Relaxed structures from a DFT study of these cases:
- an O vacancy with added N near the interface of amorphous HfO2 on amorphous InGa3Zn2O8
- an O vacancy near the interface of amorphous HfO2 on amorphous InGa3Zn2O8

They can include metastable forms and reference structures, such as a clean host or a free molecule. Learned potentials proposed many of the starting structures, and made any amorphous part.

A periodic cell (Ga30Hf40In10NO159Zn20, charge +1), relaxed in HSE06:
260
Lattice="11 0 0 0 11 0 0 0 25.96" pbc="T T T"
O 6.334 8.392 0.001
Ga 0.887 4.853 0.186
O 0.634 1.315 0.367
Ga 1.83 9.338 0.564
O 4.316 10.983 0.648
O 4.529 5.751 0.717
O 0.609 7.992 0.781
O 10.289 5.838 0.938
O 3.482 8.465 0.903
Zn 4.772 1.889 0.995
In 9.736 2.442 1.087
O 7.724 9.961 1.323
Zn 7.291 0.852 1.715
O 1.844 5.496 1.675
O 7.196 5.863 1.724
Zn 7.102 7.969 1.791
In 9.782 9.827 1.859
O 1.012 10.343 1.934
Ga 1.388 1.28 2.125
O 6.24 2.61 2.134
Zn 5.739 4.569 2.137
Ga 4.514 9.776 2.09
O 3.143 2.01 2.163
Ga 0.519 6.763 2.263
O 0.581 3.01 2.372
In 3.471 6.77 2.438
O 9.062 7.79 2.353
O 9.341 0.877 2.477
O 8.916 3.733 2.548
Ga 8.906 5.619 2.553
Zn 2.618 3.827 2.679
O 5.231 8.079 2.852
O 5.771 0.05 2.984
O 1.716 7.86 3.134
O 4.215 4.909 3.347
O 3.33 10.17 3.448
O 10.604 5.785 3.544
Zn 7.589 2.853 3.63
Zn 4.034 1.004 3.694
Ga 1.506 9.663 3.726
Ga 0.145 4.051 3.862
O 10.269 9.664 4.005
O 1.158 0.755 4.067
O 8.206 6.065 4.317
In 10.076 0.802 4.52
O 1.878 4.244 4.541
In 9.047 7.971 4.511
Ga 6.749 10.672 4.473
Ga 5.454 7.891 4.697
O 7.098 8.907 4.679
O 8.008 1.013 4.931
O 3.461 6.898 4.851
O 10.22 2.973 5.028
O 6.567 3.632 5.008
Ga 3.422 5.061 5.117
O 3.671 1.973 5.251
Ga 7.223 5.205 5.571
O 1.587 9.306 5.572
O 5.911 6.465 5.714
O 5.866 0.262 5.966
In 1.881 1.318 6.003
Zn 5.058 2.95 6.092
Ga 2.74 8.027 6.081
O 4.544 8.711 6.282
O 9.712 7.919 6.478
O 10.803 0.367 6.582
Zn 10.99 9.356 6.676
Ga 7.434 1.17 6.767
Ga 10.393 3.433 6.793
O 4.032 4.56 6.786
Ga 4.703 10.398 7.049
O 1.025 2.716 7.289
O 7.959 5.149 7.284
O 10.53 5.183 7.276
O 3.006 0.047 7.358
Zn 5.631 7.264 7.395
O 6.278 2.399 7.496
O 9.066 2.352 7.58
Ga 9.113 6.596 7.616
O 2.031 7.44 7.674
O 8.299 10.769 7.721
Ga 9.867 0.69 8.216
Zn 0.952 5.889 8.206
O 7.397 7.61 8.219
O 5.736 10.299 8.549
Ga 4.189 4.707 8.683
Ga 7.436 9.409 8.72
O 0.398 9.815 8.654
In 7.662 3.623 8.798
O 4.524 6.723 8.866
Ga 2.171 10.397 8.865
Zn 1.707 2.708 9.005
Zn 5.429 1.618 9.084
O 3.708 2.936 9.117
O 10.122 6.912 9.266
O 5.938 4.662 9.448
Ga 2.84 7.434 9.401
O 2.371 5.495 9.551
O 3.394 9.224 9.584
O 7.213 1.871 9.808
O 1.907 0.835 9.936
Ga 10.733 8.694 9.988
O 8.926 9.267 10.038
O 9.9 1.01 10.069
In 6.301 6.6 10.162
O 6.421 8.807 10.403
O 8.893 4.195 10.504
Ga 4.883 9.925 10.526
O 4.794 0.731 10.633
O 1.343 7.83 10.583
Ga 9.542 5.918 10.743
O 1.106 3.223 10.762
Ga 8.26 1.158 11.013
Zn 0.485 0.469 11.141
In 3.324 2.047 11.101
Ga 1.852 4.91 11.326
Ga 7.876 9.124 11.534
N 7.916 6.428 11.637
O 0.013 5.404 11.7
O 3.441 4.006 11.784
O 4.986 6.558 11.812
O 0.06 9.61 11.796
In 10.366 3.118 12.043
O 7.681 10.794 12.202
O 4.716 9.479 12.32
O 8.392 2.19 12.539
Zn 7.798 4.487 12.48
Ga 4.766 4.937 12.546
O 7.76 7.581 12.55
Ga 1.18 8.093 12.456
O 2.084 6.344 12.8
O 2.93 1.06 12.859
O 0.127 1.281 12.9
Zn 5.635 7.944 12.991
O 6.131 3.92 13.194
Zn 10.37 10.481 13.409
O 1.074 3.715 13.458
O 10.682 7.511 13.46
Zn 3.526 10.302 13.489
O 9.44 4.399 13.655
Hf 0.205 5.548 13.831
O 2.248 8.694 13.933
Hf 7.438 0.989 14.064
Hf 1.808 2.03 14.153
O 4.217 5.255 14.337
Hf 3.163 6.925 14.622
O 8.846 10.757 14.648
O 5.029 7.853 14.814
O 5.742 1.891 14.95
Zn 9.699 7.86 15.044
O 0.238 10.38 15.139
Hf 5.315 3.834 15.229
O 6.186 10.477 15.198
O 8.602 2.182 15.315
O 1.62 5.766 15.298
O 3.054 10.906 15.329
O 3.159 2.896 15.464
O 10.074 5.882 15.624
O 7.062 4.921 15.683
O 0.726 1.807 15.843
Hf 8.925 4.17 15.765
O 8.111 8.071 16.047
Hf 9.974 0.781 16.088
Hf 1.685 9.482 16.104
Hf 4.776 0.544 16.28
Hf 6.192 8.71 16.301
O 2.739 7.697 16.525
O 10.949 8.055 16.708
O 10.997 3.994 16.953
Hf 0.662 6.126 17.057
Hf 1.906 2.949 17.18
O 5.3 3.954 17.232
O 4.7 9.702 17.326
O 5.512 7.147 17.539
O 9.899 10.367 17.55
O 6.048 1.107 17.738
O 8.455 4.264 17.702
O 3.536 1.753 17.855
O 9.611 1.821 17.859
Hf 6.776 5.5 17.873
Hf 9.011 8.502 17.882
O 2.104 10.139 17.865
O 2.17 4.825 17.976
O 7.265 9.524 18.07
Hf 3.696 8.023 18.391
O 1.09 1.761 18.651
O 8.195 6.779 18.676
Hf 5.285 2.742 18.893
Hf 10.117 3.61 18.857
O 10.764 5.716 18.873
O 1.704 7.51 18.986
Hf 10.215 0.451 19.238
Hf 2.718 0.465 19.344
Hf 6.591 0.001 19.407
O 6.154 4.639 19.548
O 3.874 6.368 19.62
O 10.127 8.352 19.578
O 6.997 2.056 19.866
Hf 1.819 5.612 19.908
O 4.692 0.914 20.021
O 3.55 9.393 19.957
O 8.516 10.772 20.148
O 8.895 4.461 20.224
O 0.866 10.688 20.163
O 0.772 3.901 20.3
Hf 9.468 6.421 20.442
O 9.937 2.063 20.461
O 4.172 3.409 20.46
Hf 0.91 8.704 20.541
O 2.388 1.571 21.143
O 6.266 9.8 21.052
Hf 4.749 5.297 21.213
Hf 7.624 3.303 21.32
O 0.423 6.728 21.267
O 8.116 7.66 21.331
Hf 0.605 2.324 21.546
O 2.689 5.588 21.733
Hf 4.44 9.039 21.848
Hf 8.227 9.595 21.866
O 6.633 4.901 22.045
O 5.339 7.179 21.985
O 2.344 8.409 22.048
O 10.366 9.442 21.966
Hf 4.213 2 22.055
O 9.135 5.646 22.426
O 6.228 2.151 22.515
O 4.226 10.947 22.52
O 4.242 3.974 22.921
O 8.692 2.831 22.965
Hf 7.28 6.662 22.953
O 0.482 3.484 23.143
Hf 1.681 6.755 23.077
O 0.478 0.939 23.233
O 7.32 8.675 23.527
O 8.77 10.735 23.52
Hf 10.763 10.149 23.789
Hf 9.653 4.394 23.915
O 3.187 1.695 24.032
O 0.395 8.189 23.963
O 4.314 8.907 23.997
Hf 7.106 2.196 24.418
O 3.149 6.366 24.389
O 0.352 5.781 24.499
O 5.839 5.972 24.477
Hf 3.949 10.837 24.557
O 6.102 0.287 24.661
Hf 1.285 2.192 24.677
O 8.563 6.461 24.698
Hf 4.166 4.494 24.812
O 1.934 10.266 24.954
O 8.057 3.885 25.122
Hf 7.554 9.973 25.166
O 5.429 2.997 25.402
Hf 10.238 7.347 25.391
Hf 4.681 7.461 25.365
O 10.699 3.494 25.54
O 2.354 3.826 25.476
O 9.666 9.391 25.534
Zn 7.238 5.468 25.826
O 8.218 1.247 25.878

A periodic cell (Ga30Hf40In10NO159Zn20, charge +1), relaxed in HSE06:
260
Lattice="11 0 0 0 11 0 0 0 25.96" pbc="T T T"
O 6.253 8.422 0.015
Ga 0.861 4.864 0.168
O 0.648 1.366 0.418
Ga 1.792 9.398 0.579
O 4.277 0.01 0.668
O 4.505 5.764 0.739
O 10.283 5.88 0.935
O 0.418 8.181 0.884
O 3.423 8.479 0.913
Zn 4.774 1.904 1.009
In 9.764 2.462 1.121
O 7.746 9.97 1.279
O 1.82 5.546 1.649
Zn 7.316 0.859 1.675
O 7.185 5.87 1.712
Zn 7.076 7.989 1.777
In 9.799 9.797 1.846
O 1.071 10.408 1.99
O 6.227 2.651 2.148
Zn 5.699 4.599 2.073
Ga 4.494 9.797 2.094
Ga 1.418 1.317 2.162
O 3.164 2.051 2.21
Ga 0.507 6.805 2.259
O 0.604 3.052 2.413
In 3.466 6.786 2.449
O 8.993 7.793 2.398
O 9.373 0.863 2.47
O 8.932 3.763 2.578
Ga 8.89 5.659 2.558
Zn 2.608 3.871 2.707
O 5.791 0.07 2.939
O 5.223 8.101 2.86
O 1.729 7.878 3.135
O 4.219 4.928 3.373
O 3.372 10.19 3.512
Zn 7.55 2.907 3.616
O 10.599 5.832 3.55
Zn 4.065 1.04 3.729
Ga 1.54 9.679 3.748
Ga 0.14 4.101 3.886
O 10.27 9.664 4.015
O 1.172 0.781 4.116
O 8.206 6.068 4.34
Ga 6.757 10.675 4.423
In 10.086 0.811 4.508
In 9.04 7.981 4.546
O 1.875 4.319 4.581
Ga 5.441 7.896 4.71
O 7.084 8.92 4.718
O 8.012 1.024 4.886
O 3.481 6.924 4.873
O 10.255 2.999 5.063
O 6.636 3.583 5.135
Ga 3.45 5.083 5.153
O 3.673 2.029 5.281
Ga 7.234 5.218 5.593
O 1.589 9.293 5.593
O 5.897 6.453 5.72
O 5.819 0.327 5.873
In 1.885 1.352 6.027
Ga 2.759 8.04 6.116
Zn 5.047 2.981 6.173
O 4.563 8.726 6.322
O 9.701 7.94 6.529
O 10.807 0.387 6.606
Ga 7.37 1.216 6.668
Zn 0.001 9.368 6.701
Ga 10.435 3.477 6.818
O 4.039 4.584 6.858
Ga 4.706 10.447 7.008
O 1.069 2.765 7.325
O 7.964 5.215 7.315
O 3.004 0.049 7.363
O 10.55 5.216 7.366
Zn 5.606 7.233 7.412
O 6.299 2.394 7.583
O 9.079 2.434 7.598
O 8.246 10.863 7.634
Ga 9.125 6.643 7.707
O 2.105 7.377 7.702
Zn 1.134 5.74 8.118
Ga 9.816 0.741 8.163
O 7.348 7.662 8.236
O 5.745 10.476 8.501
Ga 7.387 9.491 8.644
O 0.497 9.713 8.65
In 7.68 3.655 8.726
Ga 4.216 4.67 8.799
O 4.553 6.68 8.92
Ga 2.23 10.341 8.88
Zn 1.784 2.632 9.036
Zn 5.463 1.539 9.165
O 3.783 2.868 9.17
O 9.95 6.936 9.426
Ga 2.86 7.392 9.465
O 6.01 4.674 9.609
O 2.413 5.424 9.584
O 3.454 9.191 9.645
O 8.951 9.466 9.826
O 1.946 0.765 9.968
O 9.896 1.032 10.002
Ga 10.729 8.646 9.961
O 7.189 2.047 10.095
In 6.31 6.692 10.224
O 6.41 8.908 10.368
O 8.763 4.264 10.583
O 1.348 7.762 10.604
Ga 4.861 9.906 10.702
O 4.851 0.717 10.786
O 1.099 3.137 10.76
Ga 8.328 0.942 11.014
Ga 9.468 5.95 10.959
Zn 0.454 0.383 11.086
In 3.296 1.961 11.228
Ga 8.029 8.985 11.343
Ga 1.832 4.788 11.367
Zn 7.205 3.448 11.595
O 3.491 3.968 11.729
O 10.979 5.28 11.741
N 8.093 7.126 11.656
O 4.962 6.642 11.82
O 10.979 9.512 11.786
In 10.294 3.125 12.067
O 7.868 10.571 12.22
O 8.294 2.034 12.538
Ga 4.682 5.022 12.538
Ga 1.115 7.96 12.48
O 4.784 9.435 12.46
O 10.945 1.223 12.766
O 2.111 6.24 12.832
O 2.784 0.843 12.899
O 6.189 4.103 12.989
O 7.613 7.147 13.033
Zn 5.73 7.906 13.138
O 1.232 3.595 13.389
O 10.62 7.325 13.44
Zn 10.338 10.378 13.432
Zn 3.518 10.152 13.619
O 9.681 4.175 13.83
Hf 0.31 5.425 13.906
O 2.15 8.584 13.976
Hf 7.404 0.819 14.143
Hf 1.528 1.79 14.124
O 4.311 5.224 14.393
Zn 8.954 7.201 14.552
O 5.718 2.016 14.748
Hf 3.2 6.908 14.708
O 8.911 10.651 14.726
O 4.992 7.889 14.914
O 0.552 10.79 15.015
Hf 5.767 4.015 15.065
O 6.125 10.587 15.263
O 8.437 2.087 15.371
O 1.704 5.655 15.396
O 2.98 2.338 15.499
O 3.31 10.522 15.512
O 7.371 5.024 15.624
O 10.111 5.872 15.647
O 0.33 2.189 15.747
Hf 9.177 4.009 15.857
O 7.996 7.976 16.007
Hf 9.935 0.798 16.113
Hf 4.583 0.948 16.128
Hf 1.582 9.44 16.158
Hf 6.169 8.834 16.428
O 2.76 7.699 16.574
O 0.027 8.065 16.69
O 5.418 3.936 17.049
Hf 1.817 2.953 17.149
O 10.975 4.083 17.094
Hf 0.704 6.166 17.112
O 5.519 7.146 17.537
O 10.143 10.339 17.486
O 5.943 1.175 17.608
O 8.455 4.218 17.744
Hf 9.149 8.457 17.7
Hf 6.853 5.55 17.83
O 9.528 1.792 17.88
O 3.499 1.854 17.885
O 7.496 9.641 17.886
O 4.942 9.677 17.905
O 2.136 10.096 17.879
O 2.192 4.788 18.017
Hf 3.708 8.033 18.441
O 1.051 1.744 18.547
O 8.267 6.813 18.616
Hf 5.271 2.798 18.817
Hf 10.073 3.608 18.938
O 10.769 5.725 18.929
O 1.677 7.465 18.958
Hf 10.082 0.378 19.248
Hf 6.408 10.907 19.207
Hf 2.676 0.477 19.322
O 6.118 4.696 19.46
O 10.146 8.407 19.511
O 3.853 6.402 19.66
O 6.91 2.055 19.802
Hf 1.79 5.581 19.93
O 4.628 0.908 19.975
O 3.265 9.383 20.068
O 8.361 10.772 20.088
O 0.787 10.752 20.173
O 0.746 3.861 20.333
O 8.88 4.504 20.297
O 9.899 2.034 20.447
O 4.191 3.422 20.446
Hf 9.467 6.492 20.445
Hf 0.975 8.738 20.49
O 6.132 9.732 20.908
O 2.369 1.573 21.128
Hf 4.732 5.309 21.206
Hf 7.56 3.268 21.275
O 0.415 6.777 21.259
O 8.044 7.668 21.296
Hf 0.569 2.248 21.545
O 2.66 5.588 21.751
Hf 8.091 9.614 21.784
Hf 4.371 9.044 21.871
O 10.259 9.441 21.911
Hf 4.205 2.001 22.017
O 6.627 4.914 22.001
O 5.275 7.177 22.008
O 2.284 8.431 22.125
O 6.213 2.155 22.512
O 9.136 5.744 22.503
O 4.245 10.961 22.53
O 8.692 2.809 22.896
O 4.232 3.97 22.911
Hf 7.226 6.688 22.953
O 0.489 3.447 23.129
Hf 1.635 6.77 23.077
O 0.425 0.924 23.247
O 7.134 8.727 23.442
O 8.657 10.743 23.455
Hf 10.646 10.138 23.715
Hf 9.681 4.343 23.823
O 3.169 1.711 24.015
O 0.369 8.218 23.981
O 4.251 8.927 24.015
Hf 7.099 2.235 24.413
O 3.093 6.362 24.412
O 0.298 5.795 24.492
O 5.78 5.984 24.474
Hf 3.933 10.865 24.57
O 6.096 0.329 24.714
Hf 1.277 2.168 24.687
Hf 4.139 4.494 24.79
O 8.429 6.731 24.754
O 8.018 4.004 24.972
O 1.935 10.333 24.986
Hf 7.496 9.929 25.114
O 5.42 3.024 25.413
Hf 10.19 7.371 25.382
Hf 4.615 7.468 25.364
O 9.592 9.426 25.45
O 10.666 3.508 25.526
O 2.325 3.826 25.47
Zn 7.234 5.536 25.802
O 8.229 1.388 25.9

A periodic cell (Ga30Hf40In10NO159Zn20, net moment 1 μB), relaxed in HSE06:
260
Lattice="11 0 0 0 11 0 0 0 25.96" pbc="T T T"
O 6.318 8.399 0.001
Ga 0.873 4.86 0.174
O 0.625 1.324 0.368
Ga 1.82 9.342 0.56
O 4.514 5.761 0.716
O 4.313 10.985 0.653
O 0.597 7.996 0.78
O 10.272 5.838 0.934
O 3.469 8.469 0.907
Zn 4.764 1.892 0.991
In 9.733 2.442 1.085
O 7.704 9.977 1.317
Zn 7.279 0.859 1.712
O 1.83 5.499 1.665
O 7.183 5.859 1.709
Zn 7.089 7.97 1.786
In 9.769 9.836 1.844
O 1.002 10.346 1.925
Ga 1.38 1.28 2.128
O 6.235 2.598 2.131
Zn 5.742 4.561 2.142
Ga 4.508 9.775 2.094
O 3.135 2.012 2.162
Ga 0.507 6.761 2.258
O 9.051 7.801 2.324
O 0.572 3.012 2.376
In 3.464 6.77 2.436
O 9.335 0.877 2.478
O 8.896 3.723 2.538
Ga 8.895 5.606 2.53
Zn 2.604 3.831 2.665
O 5.226 8.077 2.854
O 5.754 0.048 3.001
O 1.702 7.851 3.135
O 4.21 4.904 3.334
O 3.311 10.166 3.439
O 10.586 5.78 3.536
Zn 7.59 2.829 3.637
Zn 4.017 0.998 3.694
Ga 1.485 9.656 3.719
Ga 0.142 4.051 3.873
O 10.278 9.655 3.983
O 1.154 0.749 4.065
O 8.173 6.075 4.271
In 10.072 0.792 4.523
O 1.878 4.257 4.526
In 9.044 7.966 4.481
Ga 6.733 10.66 4.486
Ga 5.455 7.879 4.704
O 7.099 8.895 4.66
O 3.474 6.898 4.835
O 8.002 0.989 4.936
O 10.217 2.957 5.02
O 6.532 3.641 4.969
Ga 3.427 5.059 5.106
O 3.665 1.947 5.264
Ga 7.215 5.202 5.536
O 1.596 9.301 5.567
O 5.923 6.47 5.742
O 5.883 0.215 6.009
In 1.885 1.258 6.018
Zn 5.059 2.933 6.094
Ga 2.76 8.03 6.075
O 4.555 8.696 6.286
O 9.713 7.906 6.439
O 10.809 0.318 6.569
Zn 0.006 9.314 6.683
Ga 7.456 1.121 6.795
Ga 10.385 3.402 6.797
O 4.027 4.554 6.769
Ga 4.727 10.359 7.107
O 8.02 5.117 7.205
O 10.583 5.173 7.175
O 1.01 2.661 7.294
O 3.02 0.007 7.374
Zn 5.663 7.263 7.435
O 9.058 2.266 7.517
O 6.29 2.369 7.477
Ga 9.146 6.569 7.568
O 2.046 7.435 7.66
O 8.301 10.717 7.78
Ga 9.889 0.635 8.214
Zn 0.973 5.871 8.166
O 7.438 7.564 8.257
O 5.75 10.165 8.596
In 7.706 3.62 8.736
Ga 4.208 4.72 8.668
O 0.381 9.789 8.663
Ga 7.47 9.347 8.814
O 4.533 6.727 8.899
Ga 2.166 10.374 8.883
Zn 1.722 2.698 8.996
Zn 5.396 1.72 9.105
O 3.717 2.953 9.102
O 10.194 6.885 9.184
O 5.975 4.675 9.337
Ga 2.831 7.422 9.402
O 2.371 5.494 9.543
O 3.381 9.201 9.597
O 7.16 1.968 9.848
O 1.886 0.82 9.925
O 9.391 3.934 10.022
Ga 10.726 8.655 10.008
O 9.889 0.951 10.061
O 8.934 9.195 10.149
In 6.331 6.579 10.206
Ga 9.693 5.675 10.518
O 6.464 8.775 10.505
Ga 4.889 9.901 10.537
O 4.732 0.713 10.563
O 1.326 7.808 10.595
O 1.276 3.176 10.805
Ga 8.267 1.237 10.986
Zn 0.479 0.433 11.136
In 3.307 2.062 11.122
N 8.001 5.831 11.304
Ga 1.932 4.916 11.355
O 3.555 4.053 11.75
O 0.058 5.318 11.689
Ga 7.885 9.18 11.681
O 0.082 9.608 11.831
O 5.116 6.588 11.911
In 10.463 3.112 11.991
O 7.622 10.938 12.178
O 4.629 9.462 12.318
O 8.445 2.32 12.477
Ga 1.159 8.079 12.472
Zn 7.832 4.311 12.568
Ga 4.829 4.971 12.608
O 2.1 6.354 12.803
O 2.973 1.081 12.895
O 0.149 1.283 12.886
Zn 5.711 8.054 13.09
O 7.688 8.092 13.08
O 6.129 3.886 13.287
O 10.639 7.46 13.417
Zn 10.397 10.472 13.436
O 1.138 3.719 13.462
Zn 3.491 10.29 13.526
O 9.491 4.386 13.71
Hf 0.21 5.55 13.846
O 2.18 8.686 13.981
Hf 7.412 0.984 14.079
Hf 1.806 2.021 14.169
O 4.224 5.275 14.38
Zn 9.016 7.67 14.447
Hf 3.171 6.955 14.648
O 8.852 10.782 14.636
O 4.976 7.914 14.887
O 5.725 1.894 14.98
O 0.282 10.488 15.139
O 6.199 10.505 15.22
O 8.579 2.204 15.307
Hf 5.301 3.839 15.271
O 1.619 5.777 15.311
O 3.062 10.87 15.369
O 3.169 2.886 15.489
O 10.039 5.935 15.617
O 7.065 4.941 15.725
Hf 8.945 4.189 15.798
O 0.705 1.875 15.857
Hf 9.968 0.819 16.084
O 8.075 7.991 16.058
Hf 1.595 9.44 16.145
Hf 4.75 0.567 16.291
Hf 6.204 8.742 16.347
O 2.749 7.701 16.556
O 0.008 8.083 16.793
O 10.959 4.019 16.956
Hf 0.624 6.15 17.033
Hf 1.9 2.968 17.189
O 5.286 3.994 17.269
O 4.754 9.755 17.431
O 9.943 10.386 17.529
O 5.517 7.184 17.584
O 6.056 1.152 17.731
O 8.445 4.269 17.738
Hf 9.106 8.478 17.786
O 3.531 1.766 17.861
O 9.599 1.834 17.866
Hf 6.784 5.529 17.887
O 2.127 10.117 17.884
O 2.147 4.838 17.977
O 7.352 9.561 18.022
Hf 3.692 8.057 18.403
O 1.088 1.775 18.653
O 8.224 6.801 18.666
Hf 5.288 2.754 18.901
Hf 10.11 3.627 18.87
O 10.768 5.736 18.883
O 1.716 7.538 19.03
Hf 10.195 0.452 19.236
Hf 2.716 0.469 19.341
Hf 6.587 10.992 19.358
O 6.177 4.646 19.575
O 3.872 6.374 19.62
O 10.126 8.384 19.572
O 6.991 2.058 19.874
Hf 1.812 5.631 19.9
O 4.686 0.923 20.016
O 3.515 9.414 19.993
O 8.496 10.798 20.149
O 0.852 10.715 20.172
O 0.772 3.914 20.311
O 8.907 4.484 20.252
Hf 9.464 6.459 20.434
O 9.936 2.073 20.456
O 4.17 3.423 20.465
Hf 0.911 8.727 20.54
O 6.247 9.798 21.015
O 2.389 1.576 21.149
Hf 4.738 5.313 21.214
Hf 7.603 3.329 21.305
O 0.412 6.753 21.274
O 8.099 7.679 21.33
Hf 0.603 2.327 21.533
O 2.679 5.607 21.734
Hf 8.203 9.614 21.85
Hf 4.433 9.057 21.851
O 5.324 7.194 21.987
O 10.34 9.46 21.965
Hf 4.21 2.011 22.052
O 6.619 4.92 22.062
O 2.331 8.432 22.074
O 9.126 5.682 22.443
O 6.22 2.169 22.52
O 4.238 10.962 22.53
O 8.683 2.844 22.947
O 4.226 3.982 22.924
Hf 7.267 6.683 22.953
O 0.473 3.485 23.139
Hf 1.666 6.774 23.072
O 0.466 0.945 23.233
O 7.278 8.705 23.513
O 8.746 10.749 23.518
Hf 10.737 10.161 23.782
Hf 9.651 4.395 23.891
O 3.177 1.704 24.036
O 0.372 8.203 23.965
O 4.3 8.92 24.005
Hf 7.102 2.214 24.411
O 3.13 6.375 24.394
O 0.335 5.793 24.497
O 5.816 5.983 24.474
Hf 3.94 10.849 24.561
O 6.093 0.308 24.671
Hf 1.274 2.196 24.673
O 8.527 6.517 24.71
Hf 4.152 4.505 24.811
O 1.929 10.278 24.958
O 8.049 3.911 25.098
Hf 7.535 9.981 25.159
O 5.423 3.013 25.405
Hf 10.22 7.358 25.392
Hf 4.664 7.469 25.364
O 10.686 3.5 25.533
O 2.341 3.832 25.473
O 9.649 9.407 25.534
Zn 7.22 5.481 25.811
O 8.217 1.271 25.875
